Relaxed structures from a DFT study of rutile TiO2 with 1 Al for Ti and 1 interstitial H in 8 formula units; lowest arrangement found, (110) film clamped to the lattice of SnO2

They can include metastable forms, forms that only their symmetry keeps from distorting, and reference structures, such as a clean host or a free molecule. Many lattices were held, and may come from another functional. Learned potentials proposed many of the starting structures, and made any amorphous part.

A crystal, started in the rutile structure (1 Al, 1 H, 16 O and 7 Ti atoms), loosely relaxed in PBEsol while clamped as a (110) film:
25
Lattice="4.4472 4.4097 -0.0228 4.7979 -4.6712 -0.0051 -4.6254 0.1209 -6.409" pbc="T T T"
O 1.501 -3.138 -6.377
O -1.318 -1.404 -6.39
O 1.457 1.143 -6.294
O 3.08 -1.217 -6.25
H 2.469 -0.424 -6.218
O -0.973 0.935 -4.906
Ti 2.379 2.104 -4.94
O 0.741 3.61 -4.922
Al 2.336 -2.359 -4.796
O 0.922 -1.018 -4.575
O 3.673 0.856 -4.581
Ti 4.763 -0.248 -3.499
Ti -0.081 -0.005 -3.536
O 1.62 -3.286 -3.216
O 3.31 -1.539 -3.226
O 1.262 1.362 -3.163
O 2.97 3.136 -3.172
Ti 2.592 -2.442 -1.758
Ti 1.999 2.273 -1.766
O 3.893 -3.766 -1.554
O 5.454 -0.996 -1.649
O 1.053 -1.041 -1.459
O 3.561 0.994 -1.412
Ti 0.244 -0.069 -0.236
Ti 4.436 0.05 -0.225

A crystal, started in the rutile structure (1 Al, 1 H, 16 O and 7 Ti atoms), relaxed in PBEsol while clamped as a (110) film:
25
Lattice="4.4306 4.4231 0.0516 4.7979 -4.6712 -0.0051 -4.6171 0.1142 -6.4462" pbc="T T T"
O 1.491 -3.097 -6.431
H 2.467 -0.362 -6.357
O 1.517 1.164 -6.4
O 3.062 -1.168 -6.283
Ti -4.348 0.027 -6.193
Ti -0.149 0.184 -6.131
O -1.083 1.128 -5.017
Ti 2.469 2.146 -4.938
O 0.899 3.517 -4.93
Al 2.273 -2.231 -4.812
O 0.803 -0.876 -4.723
O 3.775 0.804 -4.723
O 1.497 -3.149 -3.259
O 3.176 -1.396 -3.228
O 1.348 1.257 -3.173
O 3.065 3.003 -3.167
Ti 0.13 -0.265 -2.972
Ti 4.463 -0.001 -2.906
O 3.836 -3.751 -1.834
Ti 2.54 -2.527 -1.78
O 5.547 -1.073 -1.79
Ti 1.947 2.197 -1.75
O 0.879 -0.957 -1.466
O 3.686 0.818 -1.482
O 3.349 -1.522 -0.018

A crystal, started in the rutile structure (1 Al, 1 H, 16 O and 7 Ti atoms), relaxed in r2SCAN+rVV10 while clamped as a (110) film:
25
Lattice="4.4382 4.4358 0.0447 4.7753 -4.6544 -0.0046 -4.6083 0.1016 -6.422" pbc="T T T"
O 1.491 -3.098 -6.394
O 1.485 1.194 -6.376
O 3.067 -1.191 -6.272
H 2.476 -0.408 -6.348
Ti -4.345 0.032 -6.19
Ti -0.153 0.171 -6.127
O -1.064 1.099 -4.969
Ti 2.419 2.139 -4.923
O 0.875 3.547 -4.887
Al 2.276 -2.242 -4.789
O 0.82 -0.881 -4.714
O 3.75 0.824 -4.721
O 1.497 -3.15 -3.249
O 3.183 -1.397 -3.23
O 1.348 1.282 -3.181
O 3.067 3.035 -3.155
Ti 0.122 -0.247 -2.99
Ti 4.484 0.011 -2.926
O 3.835 -3.727 -1.775
Ti 2.549 -2.485 -1.766
O 5.532 -1.05 -1.748
Ti 1.971 2.21 -1.745
O 0.89 -0.942 -1.485
O 3.678 0.833 -1.503
O 3.312 -1.501 -0.016

A crystal, started in the rutile structure (1 Al, 1 H, 16 O and 7 Ti atoms), relaxed in LDA while clamped as a (110) film:
25
Lattice="4.3568 4.3787 0.0435 4.7756 -4.6186 -0.0046 -4.5672 0.1127 -6.4033" pbc="T T T"
O 1.491 -3.059 -6.388
O 1.507 1.128 -6.37
O 3.023 -1.142 -6.263
H 2.423 -0.326 -6.333
Ti -0.155 0.18 -6.112
Ti 0.048 4.39 -6.124
O -1.081 1.118 -4.99
Ti 2.43 2.126 -4.877
O 0.867 3.469 -4.91
Al 2.265 -2.206 -4.774
O 0.792 -0.877 -4.7
O 3.732 0.799 -4.696
O 1.503 -3.118 -3.23
O 3.151 -1.375 -3.217
O 1.34 1.251 -3.184
O 3.01 2.983 -3.147
Ti 0.147 -0.26 -2.964
Ti 4.422 0.016 -2.893
O 3.849 -3.704 -1.814
O 5.483 -1.063 -1.77
Ti 2.555 -2.483 -1.738
Ti 1.909 2.171 -1.719
O 0.894 -0.951 -1.457
O 3.628 0.827 -1.47
O 3.31 -1.511 -0.036
